Relaxed crystal structures

Sc5Se3 (Pnma), relaxed in r2SCAN:
{"group": "Pnma", "cell": {"a": 10.586, "b": 8.155, "c": 7.26}, "sites": [["Sc", "4c", 0.0023, 0.25, 0.0196], ["Sc", "4c", 0.2229, 0.25, 0.3365], ["Sc", "4c", 0.3011, 0.25, 0.8447], ["Sc", "8d", 0.0702, 0.0614, 0.6782], ["Se", "4c", 0.4754, 0.25, 0.1098], ["Se", "8d", 0.1738, 0.5061, 0.0619]]}

Sc3SbSe2 (C2/c), relaxed in r2SCAN:
{"group": "C2/c", "cell": {"a": 6.871, "b": 11.901, "c": 6.866, "beta": 109.44}, "sites": [["Sc", "4c", 0.25, 0.25, 0], ["Sc", "8f", 0.2337, 0.0888, 0.4966], ["Sb", "4e", 0, 0.5791, 0.25], ["Se", "4e", 0, 0.2537, 0.25], ["Se", "4e", 0, 0.9161, 0.25]]}

Sc6SbSe4 (Cmcm), relaxed in r2SCAN:
{"group": "Cmcm", "cell": {"a": 3.858, "b": 12.604, "c": 19.372}, "sites": [["Sc", "4a", 0, 0, 0], ["Sc", "4c", 0, 0.1597, 0.25], ["Sc", "8f", 0, 0.2628, 0.6022], ["Sc", "8f", 0, 0.4531, 0.1648], ["Sb", "4c", 0, 0.8309, 0.25], ["Se", "8f", 0, 0.0893, 0.1237], ["Se", "8f", 0, 0.3581, 0.0387]]}

Sc6SbSe4 (C2/m), relaxed in r2SCAN:
{"group": "C2/m", "cell": {"a": 6.635, "b": 11.791, "c": 6.654, "beta": 109.59}, "sites": [["Sc", "4i", 0.2371, 0, 0.758], ["Sc", "8j", 0.2547, 0.3242, 0.7584], ["Sb", "2d", 0, 0.5, 0.5], ["Se", "4g", 0, 0.3389, 0], ["Se", "4h", 0, 0.1671, 0.5]]}

Sc6SbSe4 (Cmcm), relaxed in PBEsol:
{"group": "Cmcm", "cell": {"a": 3.819, "b": 12.415, "c": 19.148}, "sites": [["Sc", "4a", 0, 0, 0], ["Sc", "4c", 0, 0.1588, 0.25], ["Sc", "8f", 0, 0.2666, 0.6001], ["Sc", "8f", 0, 0.4508, 0.1631], ["Sb", "4c", 0, 0.8303, 0.25], ["Se", "8f", 0, 0.0871, 0.1243], ["Se", "8f", 0, 0.3564, 0.0374]]}

NaSc3Se4 (P63/mmc), relaxed in r2SCAN:
{"group": "P6_3/mmc", "cell": {"a": 3.889, "c": 26.591}, "sites": [["Na", "2c", "1/3", "2/3", 0.25], ["Sc", "2a", 0, 0, 0], ["Sc", "4f", "1/3", "2/3", 0.6187], ["Se", "4e", 0, 0, 0.1751], ["Se", "4f", "1/3", "2/3", 0.0589]]}

NaSc3Se4 (R-3m), relaxed in r2SCAN:
{"group": "R-3m", "cell": {"a": 3.893, "c": 39.514}, "sites": [["Na", "3b", 0, 0, 0.5], ["Sc", "3a", 0, 0, 0], ["Sc", "6c", 0, 0, 0.2535], ["Se", "6c", 0, 0, 0.1178], ["Se", "6c", 0, 0, 0.373]]}

Sc5AsSe4 (Immm), relaxed in r2SCAN:
{"group": "Immm", "cell": {"a": 3.865, "b": 5.454, "c": 19.349}, "sites": [["Sc", "2a", 0, 0, 0], ["Sc", "4i", 0, 0, 0.2013], ["Sc", "4i", 0, 0, 0.4045], ["As", "2d", 0.5, 0, 0.5], ["Se", "4j", 0.5, 0, 0.1011], ["Se", "4j", 0.5, 0, 0.3011]]}
